Relaxed structures: Immm RbO(011) on P-421m AgYTe2(100)

7 cells of RbO(011) on 4 of AgYTe2(100), with [01-1] along [001]; the film is strained by +0.7% and −1.7% in the plane and +0.4% along its normal. The learned potential PET-MAD placed the film on the substrate, for up to three pairs of terminations. DFT then relaxed up to 6 Å on each side of the interface, with the rest of the substrate held and the rest of the film rigid, and the same atoms of each slab alone.

The interface (28 Ag, 56 O, 56 Rb, 56 Te and 28 Y atoms), relaxed in r2SCAN+rVV10:
224
Lattice="-9.2674 0 0 -4.6337 -14.2488 0 0 0 57.6" pbc="T T F"
Te -10.379 -11.913 6.939
Te -5.745 -11.913 6.939
Te -10.379 -4.789 6.939
Te -5.745 -4.789 6.939
Y -12.708 -10.873 8.531
Y -8.074 -10.873 8.531
Y -8.074 -3.749 8.531
Y -3.441 -3.749 8.531
Ag -10.1 -13.591 9.058
Ag -5.466 -13.591 9.058
Ag -10.1 -6.466 9.058
Ag -5.466 -6.466 9.058
Te -10.389 -9.146 9.873
Te -5.755 -9.146 9.873
Te -5.755 -2.022 9.873
Te -1.122 -2.022 9.873
Te -12.605 -12.726 10.832
Te -7.971 -12.726 10.832
Te -7.971 -5.601 10.832
Te -3.337 -5.601 10.832
Ag -9.312 -10.586 12.19
Ag -4.678 -10.586 12.19
Y -10.242 -7.175 12.188
Y -5.608 -7.175 12.188
Ag -9.312 -3.461 12.19
Ag -4.678 -3.461 12.19
Y -5.608 -0.05 12.188
Y -0.974 -0.05 12.188
Te -7.944 -8.566 13.617
Te -3.31 -8.566 13.617
Te -7.944 -1.442 13.617
Te -3.31 -1.442 13.617
Te -10.591 -12.129 14.295
Te -5.958 -12.129 14.295
Te -10.591 -5.004 14.295
Te -5.958 -5.004 14.295
Y -8.33 -10.687 15.737
Y -3.696 -10.687 15.737
Ag -9.267 -7.124 15.737
Ag -4.634 -7.124 15.737
Y -8.33 -3.562 15.737
Y -3.696 -3.562 15.737
Ag -4.634 0 15.737
Ag 0 0 15.737
Te -10.591 -9.245 17.179
Te -5.958 -9.245 17.179
Te -5.958 -2.12 17.179
Te -1.324 -2.12 17.179
Te -12.577 -12.807 17.857
Te -7.944 -12.807 17.857
Te -7.944 -5.682 17.857
Te -3.31 -5.682 17.857
Ag -9.267 -10.687 19.299
Ag -4.634 -10.687 19.299
Y -10.205 -7.124 19.299
Y -5.571 -7.124 19.299
Ag -9.267 -3.562 19.299
Ag -4.634 -3.562 19.299
Y -5.571 0 19.299
Y -0.937 0 19.299
Te -7.944 -8.566 20.741
Te -3.31 -8.566 20.741
Te -7.944 -1.442 20.741
Te -3.31 -1.442 20.741
Te -10.591 -12.129 21.419
Te -5.958 -12.129 21.419
Te -10.591 -5.004 21.419
Te -5.958 -5.004 21.419
Y -8.33 -10.687 22.861
Y -3.696 -10.687 22.861
Ag -9.267 -7.124 22.861
Ag -4.634 -7.124 22.861
Y -8.33 -3.562 22.861
Y -3.696 -3.562 22.861
Ag -4.634 0 22.861
Ag 0 0 22.861
Te -10.591 -9.245 24.303
Te -5.958 -9.245 24.303
Te -5.958 -2.12 24.303
Te -1.324 -2.12 24.303
Te -12.577 -12.807 24.982
Te -7.944 -12.807 24.982
Te -7.944 -5.682 24.982
Te -3.31 -5.682 24.982
Y -10.242 -14.203 26.381
Y -5.603 -14.203 26.378
Ag -9.351 -10.811 26.439
Ag -4.709 -10.8 26.438
Y -10.239 -7.078 26.381
Y -5.606 -7.079 26.381
Ag -9.343 -3.679 26.439
Ag -4.719 -3.687 26.439
Te -7.973 -8.681 27.765
Te -3.341 -8.669 27.779
Te -7.969 -1.551 27.776
Te -3.345 -1.549 27.763
Te -10.406 -12.296 28.79
Te -5.763 -12.289 28.779
Te -10.389 -5.167 28.787
Te -5.78 -5.168 28.783
Ag -10.169 -7.915 29.514
Ag -5.564 -7.92 29.515
Ag -5.543 -0.796 29.525
Ag -0.927 -0.794 29.496
Y -8.088 -10.556 30.006
Y -3.449 -10.545 30.017
Y -8.087 -3.413 30.027
Y -3.451 -3.434 29.993
Te -10.39 -9.511 31.72
Te -5.772 -9.535 31.713
Te -5.737 -2.413 31.726
Te -1.158 -2.38 31.708
Rb -8.206 -6.672 34.534
Rb -3.543 -0.542 34.497
Rb -12.846 -12.72 34.551
Rb -8.193 -10.665 34.604
Rb -3.541 -8.635 34.574
Rb -3.571 -4.547 34.558
Rb -8.188 -2.524 34.633
O -6.41 -12.727 35.266
O -11.06 -10.696 35.303
O -6.431 -8.648 35.338
O -11.046 -6.588 35.287
O -6.425 -4.602 35.276
O -1.794 -2.547 35.329
O -6.431 -0.482 35.31
O -7.443 -12.736 36.333
O -12.087 -10.698 36.37
O -7.455 -8.644 36.409
O -2.808 -6.584 36.357
O -7.443 -4.61 36.354
O -2.834 -2.544 36.384
O -7.445 -0.472 36.393
Rb -10.204 -12.719 36.928
Rb -5.587 -10.697 36.924
Rb -10.239 -8.639 36.921
Rb -5.581 -6.611 36.93
Rb -10.214 -4.579 36.931
Rb -5.595 -2.541 36.913
Rb -0.969 -0.499 36.927
Rb -7.509 -12.698 39.229
Rb -12.145 -10.666 39.233
Rb -7.515 -8.626 39.239
Rb -2.877 -6.589 39.232
Rb -7.508 -4.559 39.229
Rb -2.881 -2.522 39.237
Rb -7.513 -0.482 39.235
O -10.337 -12.712 39.775
O -5.703 -10.677 39.775
O -10.337 -8.641 39.775
O -5.703 -6.606 39.775
O -10.337 -4.57 39.775
O -5.703 -2.534 39.775
O -1.069 -0.499 39.775
O -11.286 -12.68 40.953
O -6.652 -10.644 40.953
O -11.286 -8.609 40.953
O -6.652 -6.573 40.953
O -2.019 -4.537 40.953
O -6.652 -2.502 40.953
O -2.019 -0.466 40.953
Rb -4.847 -12.699 41.488
Rb -9.481 -10.664 41.488
Rb -4.847 -8.628 41.488
Rb -9.481 -6.593 41.488
Rb -4.847 -4.557 41.488
Rb -9.481 -2.522 41.488
Rb -4.847 -0.486 41.488
Rb -11.374 -12.683 43.803
Rb -6.74 -10.647 43.803
Rb -11.374 -8.612 43.803
Rb -6.74 -6.576 43.803
Rb -2.107 -4.541 43.803
Rb -6.74 -2.505 43.803
Rb -2.107 -0.47 43.803
O -4.941 -12.712 44.334
O -9.575 -10.677 44.334
O -4.941 -8.641 44.334
O -9.575 -6.606 44.334
O -4.941 -4.57 44.334
O -9.575 -2.534 44.334
O -4.941 -0.499 44.334
O -5.891 -12.68 45.514
O -10.524 -10.644 45.514
O -5.891 -8.609 45.514
O -10.524 -6.573 45.514
O -5.891 -4.537 45.514
O -1.257 -2.502 45.514
O -5.891 -0.466 45.514
Rb -8.719 -12.699 46.048
Rb -4.085 -10.664 46.048
Rb -8.719 -8.628 46.048
Rb -4.085 -6.593 46.048
Rb -8.719 -4.557 46.048
Rb -4.085 -2.522 46.048
Rb -8.719 -0.486 46.048
Rb -5.967 -12.677 48.364
Rb -10.601 -10.641 48.364
Rb -5.967 -8.606 48.364
Rb -10.601 -6.57 48.364
Rb -5.967 -4.535 48.364
Rb -1.334 -2.499 48.364
Rb -5.967 -0.463 48.364
O -8.783 -12.68 48.908
O -4.149 -10.645 48.908
O -8.783 -8.609 48.908
O -4.149 -6.573 48.908
O -8.783 -4.538 48.908
O -4.149 -2.502 48.908
O -8.783 -0.467 48.908
O -9.772 -12.687 50.056
O -5.139 -10.652 50.056
O -9.772 -8.616 50.056
O -5.139 -6.581 50.056
O -9.772 -4.545 50.056
O -5.139 -2.51 50.056
O -0.505 -0.474 50.056
Rb -12.613 -12.686 50.622
Rb -7.979 -10.651 50.622
Rb -3.345 -8.615 50.622
Rb -7.979 -6.58 50.622
Rb -3.345 -4.544 50.622
Rb -7.979 -2.509 50.622
Rb -3.345 -0.473 50.622

The strained slab of Immm RbO(011) alone (56 O and 56 Rb atoms), relaxed in r2SCAN+rVV10:
112
Lattice="-9.2674 0 0 -4.6337 -14.2488 0 0 0 30.24" pbc="T T F"
Rb -12.847 -12.712 7.149
Rb -8.212 -10.677 7.15
Rb -3.578 -8.641 7.15
Rb -3.578 -4.571 7.149
Rb -8.213 -2.536 7.149
Rb -3.578 -0.499 7.148
Rb -8.212 -6.607 7.15
O -6.41 -12.713 7.736
O -11.044 -10.677 7.736
O -6.409 -8.642 7.737
O -11.043 -6.606 7.736
O -6.41 -4.571 7.735
O -1.777 -2.535 7.735
O -6.412 -0.5 7.734
O -7.444 -12.713 8.836
O -12.077 -10.677 8.836
O -7.443 -8.642 8.837
O -2.81 -6.606 8.836
O -7.444 -4.571 8.836
O -2.811 -2.535 8.835
O -7.445 -0.499 8.835
Rb -10.234 -12.713 9.419
Rb -5.599 -10.678 9.42
Rb -10.234 -8.641 9.42
Rb -5.599 -6.605 9.42
Rb -10.233 -4.569 9.419
Rb -5.6 -2.534 9.418
Rb -0.967 -0.499 9.42
Rb -7.502 -12.684 11.725
Rb -12.135 -10.649 11.725
Rb -7.501 -8.613 11.724
Rb -2.868 -6.578 11.725
Rb -7.502 -4.542 11.725
Rb -2.868 -2.507 11.725
Rb -7.502 -0.471 11.724
O -10.326 -12.697 12.255
O -5.692 -10.662 12.255
O -10.326 -8.626 12.255
O -5.692 -6.591 12.255
O -10.326 -4.555 12.255
O -5.692 -2.52 12.255
O -1.058 -0.484 12.255
O -11.275 -12.665 13.434
O -6.641 -10.629 13.434
O -11.275 -8.594 13.434
O -6.641 -6.558 13.434
O -2.008 -4.523 13.434
O -6.641 -2.487 13.434
O -2.008 -0.452 13.434
Rb -4.836 -12.685 13.968
Rb -9.47 -10.649 13.968
Rb -4.836 -8.614 13.968
Rb -9.47 -6.578 13.968
Rb -4.836 -4.543 13.968
Rb -9.47 -2.507 13.968
Rb -4.836 -0.471 13.968
Rb -11.363 -12.668 16.284
Rb -6.73 -10.633 16.284
Rb -11.363 -8.597 16.284
Rb -6.729 -6.562 16.284
Rb -2.096 -4.526 16.284
Rb -6.729 -2.49 16.284
Rb -2.096 -0.455 16.284
O -4.931 -12.697 16.815
O -9.564 -10.662 16.815
O -4.931 -8.626 16.815
O -9.564 -6.591 16.815
O -4.931 -4.555 16.815
O -9.564 -2.52 16.815
O -4.931 -0.484 16.815
O -5.88 -12.665 17.994
O -10.513 -10.629 17.994
O -5.88 -8.594 17.994
O -10.513 -6.558 17.994
O -5.88 -4.523 17.994
O -1.246 -2.487 17.994
O -5.88 -0.452 17.994
Rb -8.708 -12.685 18.528
Rb -4.074 -10.649 18.528
Rb -8.708 -8.614 18.528
Rb -4.074 -6.578 18.528
Rb -8.708 -4.543 18.528
Rb -4.074 -2.507 18.528
Rb -8.708 -0.471 18.528
Rb -5.956 -12.662 20.845
Rb -10.59 -10.627 20.845
Rb -5.956 -8.591 20.845
Rb -10.59 -6.556 20.845
Rb -5.956 -4.52 20.845
Rb -1.323 -2.484 20.845
Rb -5.956 -0.449 20.845
O -8.772 -12.665 21.389
O -4.138 -10.63 21.389
O -8.772 -8.594 21.389
O -4.138 -6.559 21.389
O -8.772 -4.523 21.389
O -4.138 -2.488 21.389
O -8.772 -0.452 21.389
O -9.761 -12.673 22.536
O -5.128 -10.637 22.536
O -9.761 -8.602 22.536
O -5.128 -6.566 22.536
O -9.761 -4.53 22.536
O -5.128 -2.495 22.536
O -0.494 -0.459 22.536
Rb -12.602 -12.672 23.103
Rb -7.968 -10.636 23.103
Rb -3.334 -8.601 23.103
Rb -7.968 -6.565 23.103
Rb -3.334 -4.529 23.103
Rb -7.968 -2.494 23.103
Rb -3.334 -0.458 23.103
